Relaxed structures from a DFT study of these cases:
- Si on In's site with added H near the interface of amorphous HfO2 on amorphous In2O3
- Si on In's site near the interface of amorphous HfO2 on amorphous In2O3

They can include metastable forms and reference structures, such as a clean host or a free molecule. Learned potentials proposed many of the starting structures, and made any amorphous part.

A periodic cell (Hf40In51O158Si, charge +1), relaxed in r2SCAN:
250
Lattice="11 0 0 0 11 0 0 0 26.2338" pbc="T T T"
O 10.893 9.483 0.025
O 9.532 7.149 0.245
Hf 7.719 8.173 0.213
O 5.884 9.464 0.218
Hf 5.54 5.491 0.304
O 0.031 4.559 0.358
In 9.88 0.252 0.599
O 1.098 0.805 0.562
In 1.81 5.712 0.575
O 3.887 6.488 0.597
O 7.77 0.858 0.719
O 2.743 3.67 0.987
O 2.848 9.621 1.164
In 5.776 0.314 1.385
In 0.782 2.911 1.405
In 4.438 8.306 1.535
O 3.807 1.243 1.592
O 6.503 7.24 1.728
O 8.637 9.28 1.734
O 9.922 1.984 1.893
In 10.654 8.308 1.938
In 7.935 2.826 2.018
O 5.611 4.569 2.062
O 1.42 7.21 2.115
In 2.144 0.119 2.469
O 6.126 1.962 2.675
In 4.225 3.032 2.689
O 0.977 4.705 2.895
O 8.309 4.723 2.862
O 0.179 10.177 3.054
O 5.618 10.037 3.153
O 1.367 1.915 3.275
In 6.578 5.82 3.436
In 7.451 8.99 3.403
O 4.214 7.443 3.48
In 10.128 5.32 3.634
In 2.34 6.395 3.783
O 9.96 7.458 3.838
In 10.295 1.411 3.91
O 8.249 1.95 4.128
O 3.519 4.423 4.163
O 2.62 10.499 4.512
In 6.319 0.84 4.612
In 1.603 3.55 4.625
O 4.344 1.876 4.664
O 7.103 7.412 4.656
O 10.456 3.389 4.85
In 4.153 8.957 4.93
In 0.714 9.531 5.01
O 7.818 10.319 4.982
O 2.185 8.005 5.331
O 6.401 4.774 5.36
O 1.273 5.545 5.526
In 8.247 3.416 5.628
O 9.107 5.391 5.613
O 10.663 0.446 5.696
In 4.77 3.529 5.873
In 8.941 7.429 5.851
O 5.035 10.504 6.145
In 3.203 0.777 6.153
O 6.659 2.148 6.357
O 1.87 2.544 6.43
O 10.29 8.915 6.5
In 8.911 10.584 6.685
O 4.556 7.775 6.802
In 10.736 4.822 6.857
In 6.015 6.209 6.926
In 2.573 6.652 7.005
O 4.13 5.084 7.166
O 7.391 7.869 7.302
In 0.337 1.589 7.493
O 9.604 3.065 7.452
O 4.156 2.207 7.595
O 1.855 10.894 7.592
In 5.652 9.259 7.938
O 9.895 6.411 8.042
O 1.455 5.007 8.129
In 5.94 1.281 8.207
O 7.406 10.675 8.27
O 10.11 0.137 8.369
In 2.902 3.615 8.532
O 1.581 7.677 8.532
In 0.414 9.368 8.484
O 7.134 5.293 8.575
In 8.18 7.15 9.148
O 4.672 10.774 9.066
O 1.433 2.188 9.348
In 8.643 3.512 9.33
O 6.775 2.601 9.48
In 0.408 6.171 9.52
In 2.737 0.436 9.569
O 6.07 8.05 9.652
O 9.62 8.809 9.673
O 10.346 4.423 10.034
In 8.756 10.802 9.987
O 3.988 4.404 10.089
In 5.995 4.493 10.179
O 1.35 10.062 10.312
O 9.303 1.76 10.687
O 3.654 7.592 10.952
In 0.212 2.884 11.095
O 8.466 6.757 11.145
Si 5.313 7.728 11.059
O 3.426 1.284 11.388
O 7.643 4.037 11.397
O 0.69 7.011 11.42
O 5.685 6.193 11.511
O 1.797 4.376 11.726
In 1.971 8.682 11.684
In 9.814 8.185 11.783
In 3.612 5.538 11.866
O 8.869 10.099 12.015
O 6.62 0.483 12.073
O 5.623 8.824 12.223
In 7.829 2.143 12.251
In 4.621 0.042 12.467
O 0.769 1.71 12.773
In 8.311 5.426 12.798
In 2.8 2.671 12.92
O 10.102 4.008 12.945
In 0.475 5.558 13.034
O 4.462 3.95 13.062
O 0.272 9.133 13.137
O 3.105 9.529 13.192
In 7.175 9.851 13.434
In 10.302 10.947 13.389
O 9.709 6.905 13.508
O 3.496 6.55 13.787
O 9.234 1.653 13.893
O 6.958 2.901 14.004
O 3.596 1.234 14.331
O 1.567 4.009 14.302
O 5.282 10.261 14.319
O 7.068 5.47 14.469
Hf 0.028 2.741 14.571
Hf 4.316 8.345 14.585
Hf 5.532 4.094 14.748
O 8.88 9.382 14.689
In 2.178 10.669 14.72
O 6.203 7.945 14.85
O 0.8 6.418 14.953
O 7.194 0.389 15.225
O 0.417 0.628 15.153
Hf 10.496 7.991 15.191
Hf 2.559 5.588 15.507
Hf 8.008 2.199 15.646
O 9.586 3.691 15.636
O 1.255 8.954 15.604
O 3.657 3.888 15.825
Hf 5.04 0.569 15.995
O 3.682 9.839 16.088
O 9.193 6.542 16.227
Hf 7.128 6.792 16.18
O 3.502 7.29 16.242
O 5.952 2.591 16.265
O 0.911 2.586 16.552
O 5.721 5.341 16.553
Hf 8.232 10.146 16.569
O 9.286 0.901 16.66
O 9.991 9.1 16.969
Hf 9.357 4.802 17.307
O 7.247 8.48 17.297
Hf 2.354 8.631 17.3
Hf 0.198 0.913 17.414
O 3.61 1.152 17.43
O 1.949 5.138 17.374
O 6.251 10.851 17.433
O 8.05 3.254 17.539
Hf 2.661 3.143 17.563
Hf 6.26 4.047 17.969
O 1.364 10.356 18.01
O 0.827 7.479 18.065
O 7.62 5.691 18.186
O 4.451 3.421 18.524
O 10.682 4.524 18.716
O 8.536 10.237 18.779
O 1.564 1.736 18.895
O 10.134 1.589 19.043
Hf 10.269 8.664 18.966
Hf 6.552 9.704 19.034
O 3.291 9.077 19.096
Hf 2.987 0.203 19.308
Hf 1.323 5.854 19.308
O 5.878 7.893 19.428
O 2.181 3.924 19.594
O 3.25 6.275 19.636
O 9.051 7.343 19.775
O 5.001 10.788 19.858
Hf 0.28 2.993 20.1
O 6.154 4.525 20.051
Hf 7.171 6.453 20.188
Hf 8.962 0.6 20.401
O 10.548 10.047 20.379
Hf 4.123 3.716 20.493
Hf 4.078 7.733 20.53
O 7.238 1.829 20.561
O 0.5 7.586 20.559
O 3.702 1.738 20.742
O 7.207 10.258 21
O 0.339 5.001 21.124
O 2.037 10.755 21.145
O 8.492 5.182 21.223
O 9.615 2.527 21.303
Hf 5.662 0.809 21.502
O 5.512 6.686 21.528
Hf 7.497 3.523 21.784
Hf 9.925 6.603 21.817
Hf 0.913 9.197 21.81
O 1.144 2.542 21.937
O 3.226 4.73 21.977
O 7.856 7.6 21.967
O 2.802 8.096 22.05
O 5.409 2.885 22.109
O 9.261 0.19 22.362
O 10.039 8.579 22.656
O 4.295 10.96 22.708
Hf 2.513 1.098 22.77
Hf 8.05 9.586 22.858
Hf 1.335 4.491 22.981
Hf 10.249 1.819 23.234
O 6.512 4.798 23.172
O 0.658 6.506 23.168
Hf 6.548 6.806 23.386
O 6.8 0.319 23.5
O 8.211 2.767 23.465
O 0.805 0.562 23.611
Hf 4.48 4.396 23.592
O 6.177 8.836 23.594
O 3.045 2.813 23.809
O 10.762 3.692 23.947
O 9.213 6.305 23.867
O 1.2 9.041 23.863
O 4.618 6.422 24.01
Hf 2.667 7.313 24.012
O 2.512 5.242 24.481
Hf 5.051 10.308 24.512
Hf 10.486 7.895 24.692
O 8.585 9.029 24.796
O 3.118 0.404 24.851
O 3.578 8.899 24.913
O 9.416 1.152 24.996
Hf 7.472 1.765 25.072
In 9.418 4.766 25.318
O 4.993 3.886 25.494
O 6.9 6.566 25.458
O 5.509 1.122 25.578
O 1.316 7.382 25.606
Hf 1.854 10.019 25.635
In 3.564 2.219 25.866
O 7.876 3.567 26.146

A periodic cell (Hf40In51O158Si, charge +1), relaxed in r2SCAN:
250
Lattice="11 0 0 0 11 0 0 0 26.2338" pbc="T T T"
O 10.884 9.483 0.026
O 9.527 7.128 0.245
Hf 7.725 8.155 0.231
O 5.848 9.472 0.248
Hf 5.538 5.506 0.3
O 0.019 4.564 0.422
In 9.853 0.235 0.626
O 1.08 0.826 0.568
In 1.809 5.711 0.636
O 3.875 6.487 0.572
O 7.755 0.851 0.744
O 2.751 3.686 0.991
O 2.82 9.683 1.112
In 5.751 0.34 1.394
In 0.796 2.895 1.414
In 4.348 8.314 1.494
O 3.81 1.284 1.607
O 6.486 7.233 1.675
O 8.671 9.286 1.716
O 9.927 1.969 1.904
In 10.744 8.324 1.918
In 7.958 2.857 2.03
O 5.63 4.595 2.055
O 1.54 7.265 2.121
In 2.154 0.147 2.457
O 6.138 2.009 2.643
In 4.232 3.091 2.7
O 8.366 4.778 2.798
O 1.079 4.744 2.893
O 0.246 10.158 3.078
O 5.63 10.154 3.217
O 1.395 1.941 3.285
In 6.639 5.862 3.382
In 7.441 9.107 3.363
O 4.258 7.577 3.476
In 10.2 5.239 3.598
O 10.089 7.372 3.722
In 2.409 6.473 3.835
In 10.299 1.419 3.928
O 8.274 2.079 4.123
O 3.569 4.545 4.17
O 7.193 7.474 4.547
O 2.711 10.59 4.521
In 6.377 0.965 4.568
In 1.672 3.593 4.642
O 4.381 2.054 4.658
O 10.526 3.383 4.81
In 4.274 9.11 4.945
O 7.935 10.432 4.891
In 0.854 9.627 5.06
O 6.516 4.89 5.33
O 2.292 8.069 5.372
O 1.371 5.574 5.592
In 9.119 7.448 5.588
O 10.685 0.428 5.686
In 8.374 3.5 5.695
O 9.3 5.412 5.671
In 4.867 3.683 5.87
In 3.252 0.902 6.144
O 5.124 10.811 6.118
O 6.762 2.285 6.323
O 1.907 2.549 6.438
O 10.457 8.868 6.479
In 8.934 10.38 6.673
In 6.165 6.402 6.825
O 4.694 8.003 6.751
In 10.885 4.886 6.999
In 2.7 6.723 7.038
O 7.782 7.81 7.115
O 4.303 5.227 7.186
In 0.343 1.573 7.452
O 9.743 3.083 7.482
O 4.309 2.31 7.592
O 1.845 10.888 7.603
In 6.028 1.079 7.834
O 7.338 10.358 8.145
O 1.69 5.01 8.18
O 10.331 6.526 8.19
O 10.073 0.141 8.323
O 7.52 4.865 8.417
In 5.641 9.016 8.397
In 0.405 9.223 8.531
In 3.103 3.63 8.632
O 1.858 7.73 8.675
O 6.111 7.044 8.922
In 8.471 7.049 8.937
O 4.591 10.817 8.987
O 1.532 2.235 9.37
In 8.697 3.423 9.397
In 2.575 0.384 9.578
O 9.572 8.903 9.638
O 7.017 1.542 9.678
In 0.781 6.072 9.721
In 6.11 5.19 9.934
In 8.674 10.958 9.885
O 10.408 4.446 10.013
O 4.239 4.435 10.183
O 1.265 10.031 10.446
O 5.825 9.151 10.673
In 5.488 0.412 10.832
O 9.454 1.822 10.791
O 8.365 6.836 10.986
In 0.344 2.97 11.093
O 3.594 1.092 11.308
O 7.503 4.138 11.254
O 3.689 7.593 11.445
O 1.725 4.778 11.509
O 0.568 7.194 11.466
O 5.815 6.399 11.741
Si 5.285 7.975 11.669
In 9.706 8.253 11.704
In 1.94 8.735 11.905
In 3.689 5.405 12.005
O 8.804 10.199 11.969
In 7.997 2.431 12.344
O 6.599 0.817 12.456
O 0.954 1.671 12.708
In 7.837 5.746 12.695
O 10.154 3.804 12.876
In 0.244 5.566 12.941
In 3.064 2.202 13.002
In 10.415 0.096 13.117
O 4.427 3.73 13.102
O 5.673 8.606 13.148
O 0.121 9.167 13.236
O 9.524 6.896 13.422
In 7.189 10.098 13.455
O 3.059 9.194 13.574
O 9.183 1.59 13.915
O 7.078 3.33 14.084
O 1.545 3.992 14.222
O 3.951 6.126 14.151
O 6.841 5.885 14.52
O 3.625 1.048 14.622
Hf 0.057 2.71 14.555
O 0.795 6.513 14.725
Hf 5.389 4.31 14.811
Hf 4.334 8.148 14.847
O 8.64 9.24 14.755
In 2.149 10.53 14.875
O 0.386 0.598 15.047
Hf 10.415 8.06 15.118
O 6.87 0.369 15.189
Hf 2.389 5.498 15.525
Hf 7.916 2.241 15.614
O 9.609 3.656 15.632
O 6.088 8.384 15.731
O 1.173 8.871 15.71
O 3.573 3.873 15.914
O 3.792 9.8 16.117
Hf 4.893 0.667 16.227
O 5.878 2.642 16.264
O 9.252 6.567 16.26
Hf 7.159 6.858 16.372
O 3.272 7.204 16.36
O 9.116 0.887 16.582
O 0.87 2.471 16.561
Hf 8.073 10.135 16.56
O 5.686 5.41 16.651
O 10.035 9.43 16.913
Hf 9.368 4.77 17.294
Hf 0.06 0.81 17.389
O 1.694 5.074 17.359
Hf 2.196 8.562 17.425
O 8.001 3.267 17.475
O 6.198 10.715 17.487
O 3.647 1.215 17.649
Hf 2.535 3.147 17.657
O 7.773 8.389 17.707
O 1.507 10.465 17.848
Hf 6.212 4.051 17.993
O 0.614 7.507 18.138
O 7.625 5.666 18.205
O 4.368 3.512 18.537
O 10.577 4.468 18.788
Hf 9.896 8.637 18.82
O 8.445 10.388 18.806
O 1.47 1.704 18.935
O 10.059 1.566 19.029
Hf 6.53 9.675 19.143
O 3.121 9.067 19.216
Hf 2.898 0.175 19.397
Hf 1.178 5.842 19.389
O 5.804 7.844 19.373
O 2.106 3.915 19.633
O 3.111 6.307 19.559
O 9.024 7.213 19.889
O 4.937 10.716 19.926
Hf 0.217 2.942 20.141
O 6.122 4.489 20.066
Hf 7.122 6.414 20.226
O 10.487 9.906 20.239
Hf 8.923 0.605 20.43
Hf 4.079 3.674 20.522
Hf 4.005 7.681 20.527
O 7.19 1.794 20.583
O 0.486 7.424 20.659
O 3.649 1.713 20.771
O 7.18 10.233 21.053
O 0.272 4.917 21.184
O 1.907 10.762 21.211
O 9.568 2.487 21.332
O 8.421 5.134 21.27
O 5.464 6.669 21.525
Hf 5.62 0.774 21.554
Hf 0.838 9.1 21.747
Hf 7.445 3.485 21.825
Hf 9.88 6.533 21.85
O 1.079 2.475 21.992
O 3.19 4.728 21.97
O 7.795 7.588 21.99
O 5.365 2.854 22.132
O 2.765 8.058 22.058
O 9.322 0.121 22.365
O 10.005 8.527 22.642
O 4.243 10.926 22.731
Hf 2.465 1.069 22.835
Hf 8.041 9.559 22.89
Hf 1.306 4.448 23.033
O 6.462 4.779 23.184
O 0.624 6.452 23.227
Hf 10.226 1.788 23.286
Hf 6.512 6.793 23.403
O 6.772 0.309 23.494
O 8.196 2.735 23.485
Hf 4.436 4.4 23.609
O 6.163 8.823 23.638
O 0.81 0.594 23.821
O 2.995 2.822 23.814
O 1.151 9.03 23.833
O 9.176 6.281 23.887
O 10.735 3.663 24.006
O 4.587 6.427 24.019
Hf 2.628 7.305 24.031
O 2.509 5.227 24.494
Hf 5.035 10.296 24.542
Hf 10.475 7.867 24.692
O 8.584 9.017 24.808
O 3.146 0.433 24.874
O 3.529 8.915 24.903
O 9.372 1.103 25.013
Hf 7.452 1.767 25.108
In 9.416 4.789 25.374
O 6.904 6.555 25.446
O 4.991 3.884 25.495
O 5.505 1.124 25.584
O 1.284 7.358 25.622
Hf 1.799 10.084 25.573
In 3.569 2.24 25.884
O 7.879 3.56 26.156

A periodic cell (Hf40In51O158Si, charge +2, net moment 1 μB), relaxed in r2SCAN:
250
Lattice="11 0 0 0 11 0 0 0 26.2338" pbc="T T T"
O 10.875 9.426 0.107
Hf 5.354 5.419 0.215
O 10.951 4.433 0.311
Hf 7.699 8.192 0.333
O 5.805 9.436 0.303
O 9.493 7.203 0.415
O 1.094 0.722 0.546
In 9.727 0.136 0.584
O 7.672 0.792 0.651
In 1.73 5.591 0.68
O 3.783 6.463 0.758
O 2.677 3.582 0.989
In 0.691 2.744 1.248
O 2.767 9.506 1.332
In 5.742 0.294 1.42
O 3.771 1.188 1.608
In 4.454 8.28 1.619
O 9.846 1.867 1.828
O 8.624 9.441 1.78
In 7.923 2.896 1.992
O 5.585 4.661 2.033
O 6.586 7.511 2.031
In 10.553 8.396 2.062
O 1.318 7.204 2.351
In 2.132 0.141 2.527
O 6.088 2.031 2.576
In 4.193 3.072 2.64
O 0.977 5.005 2.71
O 8.363 4.817 2.775
O 1.309 1.99 3.193
O 0.231 10.179 3.171
O 5.652 10.139 3.317
In 6.67 5.871 3.404
In 7.502 8.982 3.545
O 4.191 7.585 3.611
In 10.124 5.433 3.705
O 9.638 7.581 3.845
In 10.204 1.381 3.874
O 8.203 2.06 4.039
In 2.431 6.497 4.032
O 3.408 4.499 4.121
In 6.355 0.936 4.548
In 1.497 3.62 4.536
O 4.311 1.997 4.604
O 10.393 3.418 4.596
O 2.668 10.616 4.587
O 6.997 7.417 4.901
O 7.949 10.471 4.938
In 4.242 9.155 5.006
O 6.392 4.806 5.228
In 0.815 9.719 5.177
O 0.924 5.618 5.272
In 8.278 3.49 5.601
O 2.265 8.096 5.556
O 10.665 0.559 5.709
O 9.096 5.449 5.664
In 4.733 3.69 5.777
In 9.072 7.505 5.986
In 3.23 0.978 6.171
O 6.644 2.267 6.196
O 5.065 10.73 6.259
O 1.848 2.742 6.407
In 6.017 6.456 6.603
O 10.476 9.027 6.601
In 8.875 10.538 6.786
In 10.789 5.007 6.95
O 4.128 5.354 6.99
O 4.669 8.074 6.956
In 2.741 7.049 7.345
O 7.752 8.595 7.286
In 0.321 1.714 7.447
O 9.707 3.206 7.365
O 4.18 2.439 7.548
O 1.899 0.04 7.619
O 9.971 6.693 7.945
In 5.819 9.533 8.01
In 6.02 1.586 8.079
O 1.555 5.42 8.091
O 7.399 0.037 8.336
O 7.035 5.973 8.32
O 10.095 0.31 8.4
In 2.895 3.878 8.442
In 0.395 9.589 8.628
O 6.968 3.195 8.845
O 1.697 7.974 8.934
In 8.254 7.536 9.091
O 4.746 0.086 9.213
O 1.544 2.385 9.274
In 8.903 3.534 9.387
In 2.696 0.659 9.582
In 0.265 6.394 9.656
O 10.692 4.406 9.77
In 6.123 4.826 9.804
O 6.319 8.449 9.773
O 9.62 9.131 9.815
O 4.106 4.579 9.963
In 8.697 0.089 10.132
O 1.386 10.297 10.478
O 9.63 1.949 10.707
O 9.214 6.609 10.694
In 0.498 3.011 11.117
O 7.133 1.15 11.23
O 7.753 4.24 11.182
O 4.079 7.683 11.223
In 5.272 0.425 11.284
Si 5.805 8.013 11.294
O 3.527 1.436 11.394
O 5.926 6.253 11.382
In 2.294 8.695 11.397
O 0.812 7.223 11.538
O 1.901 4.537 11.782
In 3.816 5.533 11.848
In 9.785 8.308 11.864
O 5.514 9.566 12.123
O 7.335 8.011 12.151
O 8.89 10.291 12.185
In 8.291 2.586 12.351
In 7.925 5.946 12.418
O 0.956 1.659 12.798
O 10.271 3.806 12.869
O 4.566 3.892 13.048
In 0.399 5.586 12.979
In 2.972 2.562 13.114
In 10.528 0.097 13.201
O 2.936 9.28 13.319
O 9.65 6.793 13.419
O 10.952 9.122 13.506
In 7.199 9.666 13.48
O 3.562 6.302 13.898
O 9.295 1.597 13.974
O 7.095 2.995 14.038
O 6.849 5.683 14.209
O 1.639 3.903 14.335
O 3.726 1.115 14.514
Hf 0.06 2.715 14.628
Hf 3.995 8.15 14.629
Hf 5.591 4.145 14.744
O 5.923 8.228 14.694
In 2.209 10.605 14.733
O 0.746 6.342 14.944
O 8.461 8.741 14.991
O 6.992 0.156 15.063
O 0.478 0.617 15.178
Hf 10.495 7.954 15.199
Hf 2.483 5.457 15.545
Hf 7.995 2.094 15.654
O 9.559 3.591 15.678
O 1.31 8.875 15.696
Hf 7.184 6.996 15.834
O 3.725 3.889 15.908
O 3.817 9.803 16.03
Hf 4.949 0.652 16.164
O 5.952 2.542 16.232
O 9.131 6.442 16.251
O 3.403 7.171 16.333
O 6.011 5.375 16.515
O 9.226 0.747 16.606
O 0.896 2.55 16.629
Hf 8.145 10.004 16.619
O 9.982 9.064 17.028
O 7.048 8.385 17.32
Hf 0.168 0.839 17.409
Hf 9.292 4.748 17.36
O 1.893 5.079 17.439
Hf 2.338 8.559 17.399
O 3.622 1.162 17.546
O 7.999 3.156 17.531
O 6.324 10.888 17.478
Hf 2.625 3.131 17.662
Hf 6.282 4.066 18.002
O 1.417 10.339 18.012
O 0.825 7.458 18.185
O 7.707 5.513 18.462
O 4.447 3.45 18.559
O 10.649 4.476 18.762
O 8.472 10.093 18.827
O 1.52 1.678 18.936
O 10.072 1.51 19.018
Hf 10.234 8.618 19.061
Hf 6.462 9.635 19.069
O 3.335 9.014 19.155
Hf 2.956 0.136 19.366
Hf 1.28 5.807 19.399
O 2.151 3.869 19.649
O 5.845 7.83 19.587
O 3.206 6.223 19.746
O 9.028 7.305 19.89
O 4.978 10.804 19.855
Hf 0.225 2.925 20.1
O 6.101 4.478 20.157
Hf 7.148 6.392 20.291
Hf 8.891 0.523 20.392
O 10.512 10.033 20.441
Hf 4.101 3.674 20.536
O 7.191 1.776 20.597
O 0.457 7.58 20.69
Hf 4.038 7.663 20.672
O 3.648 1.693 20.813
O 7.127 10.175 21.031
O 2.078 10.626 21.126
O 0.314 4.963 21.175
O 9.581 2.439 21.296
O 8.468 5.136 21.363
Hf 5.639 0.745 21.539
O 5.454 6.619 21.705
Hf 7.45 3.471 21.822
O 1.106 2.482 21.943
Hf 9.898 6.582 21.894
O 3.193 4.67 22.029
Hf 0.852 9.24 21.976
O 7.82 7.544 22.069
O 5.372 2.822 22.174
O 2.75 8.025 22.199
O 9.124 0.133 22.358
Hf 2.487 1.017 22.721
O 4.256 10.861 22.719
O 9.989 8.541 22.779
Hf 7.99 9.514 22.917
Hf 1.291 4.407 23.012
O 0.697 0.266 23.233
Hf 10.206 1.691 23.185
O 6.491 4.708 23.291
O 0.542 6.393 23.31
O 6.734 0.238 23.518
O 8.2 2.694 23.476
Hf 6.572 6.71 23.524
Hf 4.439 4.295 23.622
O 6.135 8.742 23.693
O 2.969 2.714 23.828
O 10.736 3.544 23.947
O 9.069 6.262 23.997
O 1.157 8.9 24.025
Hf 2.616 7.214 24.137
O 4.634 6.275 24.257
O 2.473 5.149 24.518
Hf 4.976 10.213 24.534
O 2.965 0.279 24.814
Hf 10.425 7.809 24.82
O 8.54 9.007 24.888
O 9.386 1.057 24.968
O 3.553 8.787 25.048
Hf 7.396 1.665 25.054
In 9.35 4.57 25.235
O 4.906 3.736 25.52
O 5.403 1.023 25.554
O 6.82 6.568 25.668
O 1.269 7.265 25.758
Hf 1.839 9.885 25.776
In 3.477 2.083 25.864
O 7.808 3.469 26.122

A periodic cell (Hf40In51O158Si, charge +3), relaxed in r2SCAN:
250
Lattice="11 0 0 0 11 0 0 0 26.2338" pbc="T T T"
O 10.873 9.514 0.054
Hf 5.531 5.524 0.316
O 9.515 7.194 0.299
Hf 7.705 8.199 0.251
O 5.846 9.505 0.27
O 0.002 4.58 0.394
In 1.82 5.696 0.536
In 9.839 0.268 0.632
O 1.081 0.836 0.589
O 3.862 6.507 0.613
O 7.748 0.892 0.75
O 2.72 3.688 1.006
O 2.767 9.625 1.203
In 5.765 0.356 1.416
In 0.763 2.904 1.382
In 4.396 8.337 1.508
O 3.796 1.271 1.617
O 6.467 7.282 1.734
O 8.62 9.335 1.771
O 9.908 2.009 1.908
In 7.932 2.885 2.022
In 10.646 8.366 1.953
O 5.599 4.624 2.082
O 1.397 7.18 2.125
In 2.135 0.166 2.492
O 6.117 2.031 2.678
In 4.216 3.083 2.69
O 0.969 4.802 2.901
O 8.308 4.791 2.856
O 0.181 10.229 3.084
O 1.365 1.987 3.283
O 5.629 10.163 3.267
In 6.586 5.902 3.428
O 4.21 7.563 3.496
In 7.457 9.101 3.46
In 10.111 5.405 3.625
In 2.383 6.474 3.827
In 10.29 1.464 3.927
O 10.023 7.537 3.873
O 8.256 2.043 4.127
O 3.504 4.495 4.152
In 6.329 0.942 4.595
In 1.604 3.619 4.63
O 2.618 10.581 4.557
O 4.328 1.955 4.679
O 7.15 7.481 4.66
O 10.475 3.464 4.825
In 4.168 9.07 4.971
In 0.71 9.59 5.04
O 7.82 10.432 5.037
O 6.39 4.88 5.347
O 2.2 8.083 5.362
O 1.304 5.611 5.535
In 8.251 3.522 5.61
O 9.122 5.458 5.597
O 10.667 0.527 5.728
In 4.762 3.632 5.853
In 8.98 7.494 5.881
In 3.179 0.88 6.175
O 6.648 2.284 6.297
O 5.01 10.621 6.297
O 1.855 2.645 6.462
O 10.303 9.004 6.539
In 8.915 10.645 6.744
O 4.562 7.881 6.843
In 10.76 4.913 6.857
In 6.018 6.311 6.903
In 2.57 6.753 7.048
O 4.125 5.171 7.159
O 7.387 7.999 7.28
O 9.614 3.17 7.449
In 0.305 1.679 7.507
O 4.157 2.28 7.611
O 1.855 10.978 7.65
O 9.907 6.533 7.962
In 5.688 9.333 7.991
In 5.982 1.387 8.083
O 1.452 5.131 8.16
O 7.389 10.783 8.309
O 10.102 0.231 8.428
In 2.897 3.718 8.512
O 7.128 5.426 8.549
O 1.585 7.787 8.579
In 0.383 9.454 8.551
In 8.187 7.291 9.106
O 4.73 10.914 9.264
O 1.45 2.277 9.353
O 6.812 2.673 9.415
In 8.704 3.604 9.369
In 0.342 6.307 9.542
In 2.638 0.509 9.597
O 6.154 8.186 9.729
O 9.562 8.93 9.683
O 10.476 4.452 10.006
O 3.998 4.489 10.077
In 6.004 4.527 10.096
In 8.723 10.977 10.101
O 1.391 10.058 10.417
O 9.437 1.92 10.663
O 9.084 6.487 10.804
In 0.348 2.896 11.144
In 5.194 0.296 11.319
O 3.922 7.619 11.254
Si 5.675 7.888 11.292
O 3.461 1.306 11.396
O 7.68 4.204 11.358
O 0.812 7.048 11.456
O 5.825 6.195 11.552
O 7.109 0.654 11.791
O 1.85 4.381 11.839
In 9.882 8.232 11.766
In 2.136 8.675 11.754
In 3.681 5.53 11.907
O 7.333 8.032 12.039
O 9.136 10.191 12.036
O 5.446 9.374 12.178
In 8.21 2.468 12.377
In 7.848 5.952 12.571
O 0.9 1.599 12.832
O 10.203 3.738 12.893
O 4.521 3.846 13.019
In 0.315 5.504 12.972
In 2.901 2.542 13.064
O 0.326 9.042 13.259
In 7.307 9.848 13.302
O 9.641 6.866 13.418
In 10.49 10.942 13.399
O 3.14 9.292 13.454
O 9.26 1.538 14.002
O 3.714 6.276 13.986
O 7.033 2.98 14.053
O 1.568 3.925 14.352
O 6.888 5.623 14.387
O 3.722 1.142 14.519
Hf 0.043 2.668 14.63
Hf 5.502 4.128 14.739
Hf 4.212 8.138 14.725
O 8.884 9.324 14.688
O 0.796 6.401 14.846
O 6.158 8.186 14.832
In 2.266 10.616 14.785
O 6.934 0.2 15.05
Hf 10.519 7.999 15.148
O 0.49 0.586 15.226
Hf 2.476 5.484 15.541
O 9.548 3.62 15.641
Hf 7.964 2.136 15.661
O 1.283 8.935 15.701
O 3.635 3.837 15.877
Hf 7.107 6.825 16.129
O 3.888 9.798 16.077
Hf 4.95 0.676 16.179
O 9.141 6.507 16.167
O 5.926 2.588 16.267
O 3.402 7.21 16.355
O 5.723 5.366 16.544
Hf 8.177 10.069 16.515
O 9.214 0.818 16.631
O 0.86 2.56 16.633
O 9.951 9.043 16.964
Hf 9.324 4.782 17.296
O 7.158 8.476 17.302
O 1.861 5.09 17.41
Hf 2.325 8.608 17.4
Hf 0.142 0.877 17.457
O 8.006 3.243 17.523
O 6.365 10.977 17.474
O 3.592 1.154 17.563
Hf 2.597 3.14 17.657
Hf 6.235 4.069 17.977
O 1.369 10.364 18.037
O 0.816 7.476 18.111
O 7.606 5.7 18.173
O 4.419 3.451 18.545
O 10.621 4.524 18.748
O 8.541 10.179 18.798
O 10.064 1.596 19.047
O 1.506 1.718 18.957
Hf 10.218 8.659 18.983
Hf 6.539 9.738 19.051
O 3.253 9.087 19.19
Hf 2.936 0.195 19.42
Hf 1.275 5.841 19.36
O 5.859 7.926 19.479
O 2.143 3.916 19.644
O 3.211 6.275 19.645
O 9.027 7.327 19.796
O 4.984 10.82 19.868
Hf 0.221 2.99 20.135
O 6.143 4.534 20.05
Hf 7.152 6.46 20.193
Hf 8.935 0.588 20.427
O 10.544 10.042 20.389
Hf 4.109 3.732 20.523
O 7.222 1.835 20.597
O 0.464 7.564 20.59
Hf 4.061 7.705 20.572
O 3.671 1.754 20.786
O 7.194 10.273 21.015
O 0.304 4.991 21.162
O 1.991 10.767 21.229
O 9.587 2.522 21.334
O 8.459 5.193 21.256
Hf 5.639 0.827 21.524
O 5.499 6.654 21.553
Hf 7.482 3.53 21.816
Hf 9.894 6.603 21.85
Hf 0.882 9.171 21.829
O 1.1 2.53 21.984
O 3.204 4.749 22.005
O 7.832 7.616 21.989
O 5.392 2.911 22.125
O 2.781 8.092 22.083
O 9.267 0.185 22.387
O 10.016 8.581 22.682
O 4.273 10.978 22.737
Hf 2.489 1.117 22.831
Hf 8.03 9.596 22.886
Hf 1.319 4.496 23.012
O 6.503 4.801 23.225
O 0.638 6.513 23.197
Hf 10.237 1.821 23.273
Hf 6.54 6.815 23.408
O 6.785 0.336 23.517
O 8.212 2.786 23.496
Hf 4.47 4.419 23.615
O 6.157 8.847 23.626
O 0.808 0.602 23.751
O 3.025 2.844 23.836
O 9.189 6.321 23.904
O 1.172 9.058 23.887
O 10.753 3.699 23.994
O 4.602 6.441 24.041
Hf 2.651 7.338 24.046
O 2.49 5.263 24.522
Hf 5.038 10.331 24.535
Hf 10.461 7.91 24.722
O 8.566 9.05 24.825
O 3.129 0.434 24.891
O 9.39 1.159 25.027
O 3.547 8.929 24.955
Hf 7.454 1.783 25.092
In 9.391 4.766 25.325
O 4.972 3.912 25.523
O 6.893 6.6 25.481
O 5.501 1.147 25.598
O 1.281 7.39 25.635
Hf 1.814 10.078 25.628
In 3.57 2.248 25.887
O 7.851 3.594 26.164
